Relaxed structures from a DFT study of H2 adsorbed on Cu(111)

They can include metastable forms and reference structures, such as a clean host or a free molecule. Learned potentials proposed many of the starting structures, and made any amorphous part.

A slab (Cu64H2), relaxed in rev-vdW-DF2 with the first 32 atoms held:
66
Lattice="10.2041 0 0 -5.102 8.837 0 0 0 22.5" pbc="T T F"
Cu 1.276 0.736 6
Cu 3.826 0.736 6
Cu 6.378 0.736 6
Cu 8.929 0.736 6
Cu 0 2.946 6
Cu 2.551 2.946 6
Cu 5.102 2.946 6
Cu 7.653 2.946 6
Cu -1.276 5.155 6
Cu 1.275 5.155 6
Cu 3.826 5.155 6
Cu 6.378 5.155 6
Cu -2.551 7.364 6
Cu 0 7.364 6
Cu 2.551 7.364 6
Cu 5.102 7.364 6
Cu 0 0 8.083
Cu 2.551 0 8.083
Cu 5.102 0 8.083
Cu 7.653 0 8.083
Cu -1.276 2.209 8.083
Cu 1.275 2.209 8.083
Cu 3.826 2.209 8.083
Cu 6.378 2.209 8.083
Cu -2.551 4.418 8.083
Cu 0 4.418 8.083
Cu 2.551 4.418 8.083
Cu 5.102 4.418 8.083
Cu -3.827 6.628 8.083
Cu -1.276 6.628 8.083
Cu 1.276 6.628 8.083
Cu 3.826 6.628 8.083
Cu -0.033 1.492 10.149
Cu 2.518 1.492 10.149
Cu 5.069 1.492 10.149
Cu 7.62 1.492 10.149
Cu -1.308 3.701 10.149
Cu 1.242 3.701 10.149
Cu 3.794 3.701 10.149
Cu 6.345 3.701 10.149
Cu -2.584 5.91 10.149
Cu -0.033 5.91 10.149
Cu 2.518 5.91 10.149
Cu 5.069 5.91 10.149
Cu -3.86 8.12 10.149
Cu -1.308 8.12 10.149
Cu 1.243 8.12 10.149
Cu 3.793 8.12 10.149
Cu 1.236 0.759 12.208
Cu 3.787 0.759 12.208
Cu 6.338 0.759 12.209
Cu 8.889 0.759 12.209
Cu -0.04 2.969 12.209
Cu 2.511 2.969 12.209
Cu 5.062 2.968 12.209
Cu 7.614 2.969 12.209
Cu -1.315 5.178 12.209
Cu 1.236 5.178 12.209
Cu 3.787 5.178 12.209
Cu 6.338 5.178 12.209
Cu -2.591 7.387 12.207
Cu -0.04 7.387 12.209
Cu 2.511 7.387 12.209
Cu 5.062 7.387 12.209
H -3.14 8.651 15.312
H -3.169 8.676 16.064

A slab (Cu64H2), relaxed in rev-vdW-DF2 with the first 32 atoms held:
66
Lattice="10.2041 0 0 -5.102 8.837 0 0 0 22.5" pbc="T T F"
Cu 1.276 0.736 6
Cu 3.826 0.736 6
Cu 6.378 0.736 6
Cu 8.929 0.736 6
Cu 0 2.946 6
Cu 2.551 2.946 6
Cu 5.102 2.946 6
Cu 7.653 2.946 6
Cu -1.276 5.155 6
Cu 1.275 5.155 6
Cu 3.826 5.155 6
Cu 6.378 5.155 6
Cu -2.551 7.364 6
Cu 0 7.364 6
Cu 2.551 7.364 6
Cu 5.102 7.364 6
Cu 0 0 8.083
Cu 2.551 0 8.083
Cu 5.102 0 8.083
Cu 7.653 0 8.083
Cu -1.276 2.209 8.083
Cu 1.275 2.209 8.083
Cu 3.826 2.209 8.083
Cu 6.378 2.209 8.083
Cu -2.551 4.418 8.083
Cu 0 4.418 8.083
Cu 2.551 4.418 8.083
Cu 5.102 4.418 8.083
Cu -3.827 6.628 8.083
Cu -1.276 6.628 8.083
Cu 1.276 6.628 8.083
Cu 3.826 6.628 8.083
Cu -0.033 1.492 10.149
Cu 2.518 1.492 10.149
Cu 5.069 1.492 10.149
Cu 7.62 1.492 10.149
Cu -1.309 3.701 10.149
Cu 1.243 3.701 10.149
Cu 3.794 3.701 10.149
Cu 6.345 3.701 10.149
Cu -2.584 5.91 10.149
Cu -0.033 5.91 10.149
Cu 2.518 5.91 10.149
Cu 5.069 5.91 10.149
Cu -3.859 8.12 10.149
Cu -1.309 8.12 10.149
Cu 1.242 8.12 10.149
Cu 3.794 8.12 10.149
Cu 1.236 0.759 12.209
Cu 3.787 0.759 12.209
Cu 6.338 0.759 12.208
Cu 8.889 0.759 12.209
Cu -0.04 2.969 12.209
Cu 2.511 2.969 12.209
Cu 5.062 2.969 12.209
Cu 7.613 2.969 12.209
Cu -1.315 5.178 12.209
Cu 1.236 5.178 12.209
Cu 3.787 5.178 12.209
Cu 6.338 5.178 12.209
Cu -2.591 7.387 12.209
Cu -0.04 7.387 12.208
Cu 2.511 7.387 12.208
Cu 5.062 7.387 12.209
H 1.466 7.891 15.308
H 1.481 7.88 16.059

A slab (Cu64H2), relaxed in rev-vdW-DF2 with the first 32 atoms held:
66
Lattice="10.2041 0 0 -5.102 8.837 0 0 0 22.5" pbc="T T F"
Cu 1.276 0.736 6
Cu 3.826 0.736 6
Cu 6.378 0.736 6
Cu 8.929 0.736 6
Cu 0 2.946 6
Cu 2.551 2.946 6
Cu 5.102 2.946 6
Cu 7.653 2.946 6
Cu -1.276 5.155 6
Cu 1.275 5.155 6
Cu 3.826 5.155 6
Cu 6.378 5.155 6
Cu -2.551 7.364 6
Cu 0 7.364 6
Cu 2.551 7.364 6
Cu 5.102 7.364 6
Cu 0 0 8.083
Cu 2.551 0 8.083
Cu 5.102 0 8.083
Cu 7.653 0 8.083
Cu -1.276 2.209 8.083
Cu 1.275 2.209 8.083
Cu 3.826 2.209 8.083
Cu 6.378 2.209 8.083
Cu -2.551 4.418 8.083
Cu 0 4.418 8.083
Cu 2.551 4.418 8.083
Cu 5.102 4.418 8.083
Cu -3.827 6.628 8.083
Cu -1.276 6.628 8.083
Cu 1.276 6.628 8.083
Cu 3.826 6.628 8.083
Cu -0.032 1.491 10.149
Cu 2.519 1.491 10.149
Cu 5.07 1.491 10.149
Cu 7.621 1.491 10.149
Cu -1.307 3.701 10.149
Cu 1.243 3.701 10.149
Cu 3.794 3.7 10.149
Cu 6.346 3.701 10.149
Cu -2.583 5.91 10.149
Cu -0.032 5.91 10.149
Cu 2.519 5.91 10.149
Cu 5.07 5.91 10.149
Cu -3.859 8.119 10.149
Cu -1.308 8.119 10.149
Cu 1.243 8.119 10.149
Cu 3.794 8.119 10.149
Cu 1.237 0.759 12.209
Cu 3.788 0.759 12.209
Cu 6.339 0.759 12.209
Cu 8.89 0.759 12.209
Cu -0.039 2.968 12.209
Cu 2.512 2.968 12.209
Cu 5.063 2.968 12.207
Cu 7.615 2.968 12.209
Cu -1.314 5.177 12.209
Cu 1.237 5.177 12.209
Cu 3.788 5.177 12.208
Cu 6.339 5.177 12.208
Cu -2.59 7.386 12.209
Cu -0.038 7.386 12.209
Cu 2.512 7.386 12.209
Cu 5.063 7.386 12.209
H 5.068 3.865 15.31
H 5.08 3.847 16.061

A slab (Cu64H2), relaxed in rev-vdW-DF2 with the first 32 atoms held:
66
Lattice="10.2041 0 0 -5.102 8.837 0 0 0 22.5" pbc="T T F"
Cu 1.276 0.736 6
Cu 3.826 0.736 6
Cu 6.378 0.736 6
Cu 8.929 0.736 6
Cu 0 2.946 6
Cu 2.551 2.946 6
Cu 5.102 2.946 6
Cu 7.653 2.946 6
Cu -1.276 5.155 6
Cu 1.275 5.155 6
Cu 3.826 5.155 6
Cu 6.378 5.155 6
Cu -2.551 7.364 6
Cu 0 7.364 6
Cu 2.551 7.364 6
Cu 5.102 7.364 6
Cu 0 0 8.083
Cu 2.551 0 8.083
Cu 5.102 0 8.083
Cu 7.653 0 8.083
Cu -1.276 2.209 8.083
Cu 1.275 2.209 8.083
Cu 3.826 2.209 8.083
Cu 6.378 2.209 8.083
Cu -2.551 4.418 8.083
Cu 0 4.418 8.083
Cu 2.551 4.418 8.083
Cu 5.102 4.418 8.083
Cu -3.827 6.628 8.083
Cu -1.276 6.628 8.083
Cu 1.276 6.628 8.083
Cu 3.826 6.628 8.083
Cu -0.033 1.492 10.149
Cu 2.518 1.492 10.149
Cu 5.069 1.492 10.149
Cu 7.62 1.492 10.149
Cu -1.309 3.701 10.149
Cu 1.242 3.701 10.149
Cu 3.793 3.701 10.149
Cu 6.344 3.701 10.149
Cu -2.584 5.91 10.149
Cu -0.033 5.91 10.149
Cu 2.518 5.91 10.149
Cu 5.069 5.91 10.149
Cu -3.86 8.12 10.149
Cu -1.309 8.12 10.149
Cu 1.243 8.12 10.149
Cu 3.794 8.12 10.149
Cu 1.236 0.759 12.209
Cu 3.787 0.759 12.209
Cu 6.338 0.759 12.209
Cu 8.889 0.759 12.209
Cu -0.04 2.969 12.209
Cu 2.511 2.969 12.209
Cu 5.062 2.969 12.209
Cu 7.613 2.969 12.209
Cu -1.316 5.178 12.208
Cu 1.236 5.178 12.209
Cu 3.787 5.178 12.209
Cu 6.338 5.178 12.209
Cu -2.591 7.387 12.209
Cu -0.04 7.387 12.207
Cu 2.511 7.387 12.209
Cu 5.062 7.387 12.209
H -0.26 6.981 15.323
H -0.235 7.033 16.073
